Relaxed structures from a DFT study of N on O's site in ZrO2 (P21/c); at a 4-fold site of O

They can include metastable forms, forms that only their symmetry keeps from distorting, and reference structures, such as a clean host or a free molecule. Many lattices were held, and may come from another functional. Learned potentials proposed many of the starting structures, and made any amorphous part.

A supercell with the defect (1 N, 47 O and 24 Zr atoms, charge -1), relaxed in r2SCAN:
72
Lattice="-6.0151 5.2249 5.2704 -6.0151 -5.2249 5.2704 3.43 0 10.5114" pbc="T T T"
O -3.5 0.872 3.46
Zr -1.728 -0.24 3.76
Zr -4.682 -2.836 4.172
Zr -4.673 2.386 4.162
O -3.004 -1.719 4.439
O -1.121 1.321 5.132
O -5.787 -1.265 5.397
N -0.626 -1.265 5.351
O -5.773 3.963 5.365
O -3.932 -3.496 6.059
O -3.931 1.751 6.088
Zr -2.161 -2.359 6.342
Zr -2.185 2.832 6.365
Zr 0.015 0.185 6.748
Zr -5.107 0.23 6.816
O -3.395 -0.875 7.088
O -6.676 -3.88 7.78
O -1.544 1.341 7.77
O -6.703 1.353 7.79
O -6.211 -1.343 8.023
O -1.062 -1.336 8.036
O -6.188 3.881 7.965
O -4.35 -4.351 8.703
O -9.512 0.872 8.713
O -4.37 0.864 8.72
O 0.795 0.865 8.717
Zr -7.775 -0.217 9.009
Zr -2.646 -0.211 8.999
Zr 2.521 -0.221 8.974
Zr -5.541 -2.837 9.425
Zr -5.583 2.45 9.455
O -8.965 -1.731 9.719
O -3.812 -1.742 9.718
O -3.785 3.47 9.695
O -7.128 1.241 10.422
O -1.956 1.263 10.407
O -6.626 -1.267 10.649
O -1.488 -1.276 10.654
O -4.788 -3.498 11.33
O -4.771 1.724 11.347
O 0.362 1.738 11.34
Zr -3.068 -2.398 11.629
Zr -3.052 2.829 11.62
Zr -11.12 0.226 12.049
Zr -5.973 0.226 12.054
Zr -0.812 0.21 12.062
O -9.383 -0.864 12.341
O -4.25 -0.885 12.35
O 0.906 -0.892 12.334
O -4.227 4.349 12.336
O -2.397 -3.888 13.03
O -7.534 1.349 13.047
O -2.399 1.339 13.035
O -7.06 -1.349 13.276
O -1.928 -1.347 13.274
O -1.902 3.873 13.26
O -5.217 0.873 13.978
Zr -8.638 -0.222 14.258
Zr -3.489 -0.222 14.264
Zr -6.401 -2.85 14.68
Zr -6.415 2.394 14.687
O -4.675 -1.744 14.971
O -4.674 3.48 14.965
O -2.844 -3.956 15.662
O -7.983 1.264 15.673
O -2.824 1.27 15.666
O -7.487 -1.268 15.904
O -5.652 1.735 16.599
Zr -3.919 -2.395 16.89
Zr -3.914 2.836 16.878
Zr -6.834 0.217 17.314
O -5.104 -0.876 17.597

A supercell with the defect (1 N, 47 O and 24 Zr atoms, charge -1), relaxed in HSE06:
72
Lattice="-6.0151 5.2249 5.2704 -6.0151 -5.2249 5.2704 3.43 0 10.5114" pbc="T T T"
O -3.488 0.894 3.438
Zr -1.734 -0.245 3.763
Zr -4.68 -2.839 4.173
Zr -4.67 2.385 4.162
O -3.02 -1.698 4.464
O -1.109 1.321 5.125
O -5.799 -1.265 5.406
N -0.637 -1.268 5.356
O -5.785 3.96 5.373
O -3.92 -3.52 6.037
O -3.918 1.731 6.064
Zr -2.166 -2.358 6.34
Zr -2.188 2.833 6.363
Zr 0.017 0.184 6.748
Zr -5.1 0.235 6.819
O -3.406 -0.894 7.111
O -6.663 -3.881 7.773
O -1.531 1.339 7.762
O -6.69 1.352 7.782
O -6.222 -1.341 8.031
O -1.074 -1.335 8.043
O -6.202 3.884 7.972
O -4.336 -4.33 8.68
O -9.499 0.894 8.689
O -4.354 0.888 8.696
O 0.809 0.887 8.693
Zr -7.779 -0.219 9.008
Zr -2.65 -0.213 8.997
Zr 2.516 -0.224 8.972
Zr -5.538 -2.841 9.426
Zr -5.582 2.451 9.459
O -8.978 -1.71 9.74
O -3.827 -1.72 9.74
O -3.798 3.493 9.718
O -7.115 1.242 10.413
O -1.943 1.265 10.398
O -6.639 -1.269 10.657
O -1.501 -1.277 10.663
O -4.775 -3.521 11.306
O -4.759 1.704 11.324
O 0.376 1.716 11.319
Zr -3.074 -2.395 11.628
Zr -3.055 2.832 11.618
Zr -11.117 0.226 12.051
Zr -5.969 0.229 12.055
Zr -0.807 0.212 12.065
O -9.396 -0.886 12.363
O -4.264 -0.905 12.372
O 0.892 -0.914 12.359
O -4.241 4.326 12.358
O -2.386 -3.889 13.021
O -7.521 1.346 13.039
O -2.386 1.337 13.027
O -7.072 -1.349 13.285
O -1.941 -1.345 13.283
O -1.915 3.876 13.267
O -5.202 0.896 13.955
Zr -8.64 -0.225 14.256
Zr -3.493 -0.224 14.263
Zr -6.395 -2.853 14.682
Zr -6.41 2.392 14.687
O -4.687 -1.723 14.994
O -4.689 3.503 14.988
O -2.832 -3.955 15.654
O -7.97 1.266 15.665
O -2.812 1.273 15.658
O -7.499 -1.27 15.912
O -5.638 1.713 16.576
Zr -3.921 -2.391 16.89
Zr -3.918 2.838 16.878
Zr -6.831 0.22 17.314
O -5.117 -0.897 17.62

A supercell with the defect (1 N, 47 O and 24 Zr atoms, charge -1), relaxed in PBEsol:
72
Lattice="-6.0151 5.2249 5.2704 -6.0151 -5.2249 5.2704 3.43 0 10.5114" pbc="T T T"
O -3.493 0.878 3.453
Zr -1.726 -0.248 3.761
Zr -4.684 -2.843 4.173
Zr -4.675 2.379 4.162
O -3.01 -1.711 4.449
O -1.118 1.318 5.132
O -5.789 -1.264 5.398
N -0.626 -1.267 5.352
O -5.776 3.964 5.367
O -3.925 -3.503 6.052
O -3.925 1.747 6.08
Zr -2.159 -2.354 6.342
Zr -2.183 2.839 6.365
Zr 0.013 0.192 6.747
Zr -5.107 0.238 6.816
O -3.401 -0.88 7.095
O -6.672 -3.879 7.78
O -1.541 1.342 7.769
O -6.7 1.354 7.79
O -6.213 -1.343 8.024
O -1.065 -1.337 8.035
O -6.192 3.881 7.967
O -4.343 -4.345 8.695
O -9.506 0.879 8.705
O -4.363 0.872 8.712
O 0.801 0.872 8.707
Zr -7.774 -0.224 9.009
Zr -2.645 -0.217 8.997
Zr 2.522 -0.227 8.973
Zr -5.542 -2.845 9.425
Zr -5.587 2.444 9.456
O -8.971 -1.725 9.726
O -3.819 -1.736 9.724
O -3.793 3.476 9.703
O -7.127 1.241 10.421
O -1.953 1.263 10.406
O -6.628 -1.267 10.65
O -1.492 -1.275 10.654
O -4.782 -3.505 11.32
O -4.766 1.718 11.339
O 0.369 1.73 11.332
Zr -3.068 -2.392 11.627
Zr -3.05 2.836 11.62
Zr -11.122 0.232 12.05
Zr -5.974 0.233 12.055
Zr -0.812 0.216 12.063
O -9.39 -0.871 12.349
O 0.899 -0.9 12.344
O -4.234 4.343 12.341
O -4.258 -0.892 12.358
O -2.394 -3.887 13.029
O -7.531 1.349 13.047
O -2.395 1.339 13.034
O -7.062 -1.35 13.277
O -1.931 -1.348 13.275
O -1.907 3.873 13.261
O -5.209 0.881 13.97
Zr -8.636 -0.23 14.258
Zr -3.487 -0.229 14.263
Zr -6.402 -2.857 14.681
Zr -6.417 2.387 14.687
O -4.682 -1.737 14.98
O -4.681 3.487 14.972
O -2.842 -3.956 15.661
O -7.98 1.263 15.672
O -2.821 1.27 15.666
O -7.49 -1.268 15.905
O -5.646 1.728 16.591
Zr -3.916 -2.387 16.89
Zr -3.912 2.842 16.878
Zr -6.836 0.224 17.314
O -5.111 -0.883 17.606

A supercell with the defect (1 N, 47 O and 24 Zr atoms, charge -1), relaxed in RPBE:
72
Lattice="-6.0151 5.2249 5.2704 -6.0151 -5.2249 5.2704 3.43 0 10.5114" pbc="T T T"
O -3.518 0.842 3.491
Zr -1.723 -0.243 3.76
Zr -4.686 -2.839 4.173
Zr -4.676 2.382 4.162
O -2.981 -1.752 4.405
O -1.133 1.314 5.139
N -0.614 -1.263 5.346
O -5.772 -1.261 5.391
O -5.759 3.967 5.359
O -3.951 -3.463 6.09
O -3.95 1.782 6.118
Zr -2.155 -2.356 6.34
Zr -2.183 2.834 6.364
Zr 0.01 0.186 6.748
Zr -5.11 0.233 6.818
O -3.377 -0.845 7.058
O -6.688 -3.876 7.787
O -1.557 1.344 7.777
O -6.716 1.359 7.798
O -6.198 -1.348 8.016
O -1.049 -1.339 8.028
O -6.175 3.878 7.96
O -4.367 -4.381 8.732
O -9.532 0.84 8.743
O 0.775 0.832 8.749
O -4.39 0.833 8.752
Zr -7.773 -0.22 9.008
Zr -2.644 -0.214 8.999
Zr 2.524 -0.225 8.973
Zr -5.543 -2.84 9.427
Zr -5.588 2.449 9.456
O -8.946 -1.762 9.688
O -3.792 -1.775 9.687
O -3.77 3.441 9.665
O -7.144 1.239 10.429
O -1.969 1.259 10.414
O -6.613 -1.264 10.642
O -1.475 -1.271 10.646
O -4.807 -3.468 11.36
O -4.791 1.754 11.379
O 0.342 1.771 11.372
Zr -3.065 -2.395 11.629
Zr -3.049 2.833 11.619
Zr -11.122 0.23 12.049
Zr -5.977 0.228 12.055
Zr -0.815 0.214 12.063
O -4.231 -0.853 12.319
O 0.926 -0.858 12.3
O -9.364 -0.834 12.31
O -4.209 4.38 12.305
O -2.41 -3.883 13.037
O -2.413 1.343 13.042
O -7.547 1.354 13.054
O -7.047 -1.354 13.269
O -1.915 -1.35 13.267
O -1.889 3.868 13.252
O -5.238 0.841 14.011
Zr -8.634 -0.226 14.258
Zr -3.487 -0.224 14.263
Zr -6.403 -2.853 14.681
Zr -6.417 2.392 14.688
O -4.654 -1.776 14.94
O -4.653 3.446 14.932
O -2.858 -3.961 15.668
O -7.996 1.26 15.681
O -2.837 1.266 15.674
O -7.475 -1.264 15.895
O -5.672 1.767 16.63
Zr -3.915 -2.392 16.889
Zr -3.911 2.839 16.877
Zr -6.837 0.22 17.314
O -5.083 -0.843 17.564
